Relaxed structures from a DFT study of cyclo[C(CHCH)CHCHCHCHCH] adsorbed on Ru(0001)

They can include metastable forms and reference structures, such as a clean host or a free molecule. Learned potentials proposed many of the starting structures, and made any amorphous part.

A slab (C8H7Ru64), relaxed in rev-vdW-DF2 with the first 32 atoms held:
79
Lattice="10.8425 0 0 -5.4212 9.3898 0 0 0 22.5" pbc="T T F"
Ru 0 1.565 6
Ru 2.711 1.565 6
Ru 5.421 1.565 6
Ru 8.132 1.565 6
Ru -1.355 3.912 6
Ru 1.355 3.912 6
Ru 4.066 3.912 6
Ru 6.777 3.912 6
Ru -2.711 6.26 6
Ru 0 6.26 6
Ru 2.711 6.26 6
Ru 5.421 6.26 6
Ru -4.066 8.607 6
Ru -1.355 8.607 6
Ru 1.355 8.607 6
Ru 4.066 8.607 6
Ru 1.355 0.783 8.138
Ru 4.066 0.783 8.138
Ru 6.777 0.783 8.138
Ru 9.487 0.783 8.138
Ru 0 3.13 8.138
Ru 2.711 3.13 8.138
Ru 5.421 3.13 8.138
Ru 8.132 3.13 8.138
Ru -1.355 5.477 8.138
Ru 1.355 5.477 8.138
Ru 4.066 5.477 8.138
Ru 6.777 5.477 8.138
Ru -2.711 7.825 8.138
Ru 0 7.825 8.138
Ru 2.711 7.825 8.138
Ru 5.421 7.825 8.138
Ru 6.772 3.907 10.238
Ru 1.355 8.595 10.246
Ru 0.008 1.565 10.268
Ru 2.719 1.558 10.273
Ru 5.424 1.574 10.267
Ru 8.151 1.562 10.275
Ru -1.346 3.908 10.26
Ru 1.362 3.907 10.277
Ru 4.072 3.91 10.26
Ru -2.714 6.253 10.279
Ru 0.003 6.257 10.27
Ru 2.713 6.263 10.269
Ru 5.429 6.259 10.284
Ru -4.065 8.602 10.268
Ru -1.345 8.6 10.271
Ru 4.083 8.595 10.261
Ru 1.393 0.785 12.319
Ru 4.045 0.797 12.322
Ru 6.742 0.762 12.329
Ru 2.733 3.129 12.33
Ru 0.038 3.155 12.321
Ru 1.348 5.448 12.319
Ru -1.313 5.499 12.324
Ru 4.039 5.47 12.316
Ru -2.704 7.834 12.33
Ru -0.031 7.793 12.329
Ru 5.462 7.811 12.333
Ru 9.557 0.78 12.426
Ru 5.375 3.114 12.405
Ru 8.164 3.153 12.363
Ru 6.783 5.51 12.371
Ru 2.708 7.807 12.378
C 6.681 3.78 13.846
H 6.571 4.852 14.261
C 6.823 0.729 14.475
C 7.943 1.647 14.46
C 7.772 3.092 14.496
C 2.977 8.156 14.534
C 1.654 8.694 14.483
C 4.093 9.091 14.531
C 9.293 1.111 14.574
H 0.819 8.04 14.766
H 5.072 8.713 14.845
H 5.869 1.093 14.861
H -0.765 1.775 14.944
H 3.129 7.165 14.966
H 8.474 3.66 15.119

A slab (C8H7Ru64), relaxed in rev-vdW-DF2 with the first 32 atoms held:
79
Lattice="10.8425 0 0 -5.4212 9.3898 0 0 0 22.5" pbc="T T F"
Ru 0 1.565 6
Ru 2.711 1.565 6
Ru 5.421 1.565 6
Ru 8.132 1.565 6
Ru -1.355 3.912 6
Ru 1.355 3.912 6
Ru 4.066 3.912 6
Ru 6.777 3.912 6
Ru -2.711 6.26 6
Ru 0 6.26 6
Ru 2.711 6.26 6
Ru 5.421 6.26 6
Ru -4.066 8.607 6
Ru -1.355 8.607 6
Ru 1.355 8.607 6
Ru 4.066 8.607 6
Ru 1.355 0.783 8.138
Ru 4.066 0.783 8.138
Ru 6.777 0.783 8.138
Ru 9.487 0.783 8.138
Ru 0 3.13 8.138
Ru 2.711 3.13 8.138
Ru 5.421 3.13 8.138
Ru 8.132 3.13 8.138
Ru -1.355 5.477 8.138
Ru 1.355 5.477 8.138
Ru 4.066 5.477 8.138
Ru 6.777 5.477 8.138
Ru -2.711 7.825 8.138
Ru 0 7.825 8.138
Ru 2.711 7.825 8.138
Ru 5.421 7.825 8.138
Ru 1.368 8.609 10.235
Ru 0.007 1.568 10.267
Ru 2.711 1.56 10.251
Ru 5.431 1.562 10.261
Ru 8.139 1.56 10.278
Ru -1.354 3.904 10.294
Ru 1.359 3.904 10.27
Ru 4.071 3.907 10.263
Ru 6.784 3.91 10.28
Ru -2.706 6.25 10.267
Ru 0.019 6.263 10.282
Ru 2.714 6.257 10.259
Ru 5.43 6.261 10.274
Ru -4.07 8.612 10.267
Ru -1.341 8.6 10.264
Ru 4.076 8.598 10.27
Ru 4.118 0.788 12.334
Ru 6.806 0.761 12.314
Ru 9.457 0.768 12.323
Ru -0.035 3.132 12.333
Ru 8.117 3.098 12.334
Ru 5.455 3.155 12.332
Ru 1.392 5.484 12.323
Ru 4.072 5.506 12.321
Ru 6.74 5.452 12.327
Ru 2.694 7.813 12.328
Ru 5.379 7.795 12.327
Ru 1.318 0.773 12.399
Ru 2.715 3.146 12.372
Ru -1.332 5.447 12.358
Ru -2.727 7.784 12.362
Ru -0.002 7.781 12.408
C -1.266 7.208 13.933
H -1.182 6.16 14.363
C 4.081 0.845 14.467
C 1.45 2.007 14.534
C 3.904 2.278 14.453
C 2.604 2.88 14.533
C -2.37 7.926 14.514
C -2.505 9.376 14.453
C 1.592 0.584 14.561
H 4.774 2.895 14.723
H 5.018 0.432 14.847
H 0.486 2.435 14.833
H 2.506 3.882 14.955
H -4.644 9.358 14.951
H -3.09 7.391 15.145

A slab (C8H7Ru64), relaxed in rev-vdW-DF2 with the first 32 atoms held:
79
Lattice="10.8425 0 0 -5.4212 9.3898 0 0 0 22.5" pbc="T T F"
Ru 0 1.565 6
Ru 2.711 1.565 6
Ru 5.421 1.565 6
Ru 8.132 1.565 6
Ru -1.355 3.912 6
Ru 1.355 3.912 6
Ru 4.066 3.912 6
Ru 6.777 3.912 6
Ru -2.711 6.26 6
Ru 0 6.26 6
Ru 2.711 6.26 6
Ru 5.421 6.26 6
Ru -4.066 8.607 6
Ru -1.355 8.607 6
Ru 1.355 8.607 6
Ru 4.066 8.607 6
Ru 1.355 0.783 8.138
Ru 4.066 0.783 8.138
Ru 6.777 0.783 8.138
Ru 9.487 0.783 8.138
Ru 0 3.13 8.138
Ru 2.711 3.13 8.138
Ru 5.421 3.13 8.138
Ru 8.132 3.13 8.138
Ru -1.355 5.477 8.138
Ru 1.355 5.477 8.138
Ru 4.066 5.477 8.138
Ru 6.777 5.477 8.138
Ru -2.711 7.825 8.138
Ru 0 7.825 8.138
Ru 2.711 7.825 8.138
Ru 5.421 7.825 8.138
Ru 2.712 6.267 10.238
Ru -4.056 8.614 10.246
Ru 0.012 1.56 10.271
Ru 2.714 1.564 10.271
Ru 5.429 1.561 10.277
Ru 8.142 1.561 10.273
Ru -1.351 3.914 10.267
Ru 1.359 3.918 10.279
Ru 4.074 3.906 10.26
Ru 6.78 3.905 10.268
Ru 5.432 6.245 10.274
Ru -2.692 6.252 10.261
Ru 0.004 6.253 10.283
Ru -1.356 8.603 10.269
Ru 1.36 8.604 10.26
Ru 4.059 8.6 10.267
Ru 1.367 0.824 12.329
Ru 4.087 0.803 12.319
Ru 6.788 0.763 12.33
Ru 9.464 0.793 12.322
Ru -0.005 3.119 12.33
Ru 2.713 3.082 12.324
Ru 5.418 3.084 12.32
Ru 8.149 3.096 12.319
Ru -1.323 5.449 12.332
Ru -0.008 7.851 12.316
Ru 5.421 7.864 12.329
Ru 4.06 5.438 12.364
Ru 6.812 5.417 12.426
Ru 1.329 5.454 12.371
Ru -2.697 7.835 12.377
Ru 2.7 7.873 12.404
C 2.773 6.409 13.846
H 1.789 5.972 14.261
C 3.914 5.807 14.496
C -3.122 5.992 14.531
C 5.25 6.382 14.459
C -2.87 7.426 14.532
C 5.485 7.81 14.474
C -3.997 8.303 14.48
C 6.389 5.479 14.572
H -2.306 5.333 14.846
H -3.848 9.353 14.763
H 6.205 4.468 14.943
H 4.693 8.456 14.859
H -1.935 7.79 14.965
H 3.774 4.915 15.119
